Relaxed structures: Pnnm NiSb2(010) on Fm-3m Cu(100)

2 cells of NiSb2(010) on 6 of Cu(100), with [100] along [011]; the film is strained by −1.6% and −2.4% in the plane and +1.7% along its normal. The learned potential PET-MAD placed the film on the substrate, for up to three pairs of terminations. DFT then relaxed up to 6 Å on each side of the interface, with the rest of the substrate held and the rest of the film rigid, and the same atoms of each slab alone.

The interface (42 Cu, 8 Ni and 16 Sb atoms), relaxed in r2SCAN+rVV10:
66
Lattice="5.0479 0 0 0 7.5718 0 0 0 38.4" pbc="T T F"
Cu 0 2.523 7.238
Cu 2.524 2.523 7.238
Cu 0 5.047 7.238
Cu 2.524 5.047 7.238
Cu 0 7.57 7.238
Cu 2.524 7.57 7.238
Cu 1.261 1.261 8.956
Cu 3.785 1.261 8.956
Cu 1.261 3.784 8.956
Cu 3.785 3.784 8.956
Cu 1.261 6.308 8.956
Cu 3.785 6.308 8.956
Cu 0.001 0.001 10.734
Cu 2.525 0.001 10.734
Cu 0.001 2.525 10.734
Cu 2.525 2.525 10.734
Cu 0.001 5.049 10.734
Cu 2.525 5.049 10.734
Cu 1.262 1.262 12.488
Cu 3.786 1.262 12.488
Cu 1.262 3.786 12.488
Cu 3.786 3.786 12.488
Cu 1.262 6.31 12.488
Cu 3.786 6.31 12.488
Cu 0.002 2.524 14.247
Cu 2.517 0.018 14.271
Cu 5.042 0.014 14.253
Cu 2.52 2.525 14.281
Cu 2.518 5.029 14.271
Cu 5.044 5.033 14.254
Cu 1.237 6.308 15.987
Cu 3.78 6.308 15.989
Cu 1.234 1.291 16.061
Cu 3.802 1.299 16.062
Cu 3.805 3.749 16.065
Cu 1.237 3.758 16.065
Cu 2.542 5.063 17.694
Cu 2.536 7.557 17.687
Cu 4.982 5.097 17.789
Cu 4.976 7.525 17.783
Cu 2.548 2.522 17.876
Cu 5.03 2.519 18.027
Sb 1.317 0.686 19.781
Sb 1.318 4.316 19.774
Ni 5.04 6.286 20.704
Ni 5.033 2.502 20.804
Sb 3.623 0.601 21.561
Sb 3.622 4.402 21.561
Sb 1.122 6.287 22.931
Sb 1.121 2.501 23
Ni 2.526 0.601 23.876
Ni 2.526 4.402 23.876
Sb 3.937 2.501 24.78
Sb 3.954 6.287 24.765
Sb 1.411 0.608 26.14
Sb 1.411 4.394 26.14
Ni 5.036 2.5 27.046
Ni 5.036 6.286 27.046
Sb 3.622 0.607 27.92
Sb 3.622 4.393 27.92
Sb 0.93 2.496 29.513
Sb 0.93 6.282 29.513
Ni 2.491 0.603 30.073
Ni 2.491 4.389 30.073
Sb 3.664 2.497 31.244
Sb 3.664 6.283 31.244

The strained slab of Pnnm NiSb2(010) alone (8 Ni and 16 Sb atoms), relaxed in r2SCAN+rVV10:
24
Lattice="5.0479 0 0 0 7.5718 0 0 0 25.6" pbc="T T F"
Sb 1.08 0.603 6.972
Sb 1.08 4.389 6.972
Ni 4.947 2.496 8.126
Ni 4.947 6.282 8.126
Sb 3.394 0.603 8.705
Sb 3.394 4.389 8.705
Sb 1.085 2.496 10.266
Sb 1.085 6.282 10.266
Ni 2.475 0.604 11.214
Ni 2.475 4.39 11.214
Sb 3.92 2.497 12.102
Sb 3.92 6.283 12.102
Sb 1.379 0.605 13.481
Sb 1.379 4.391 13.481
Ni 5.004 2.497 14.388
Ni 5.004 6.283 14.388
Sb 3.59 0.603 15.261
Sb 3.59 4.389 15.261
Sb 0.898 2.493 16.854
Sb 0.898 6.278 16.854
Ni 2.459 0.599 17.414
Ni 2.459 4.385 17.414
Sb 3.632 2.493 18.585
Sb 3.632 6.279 18.585
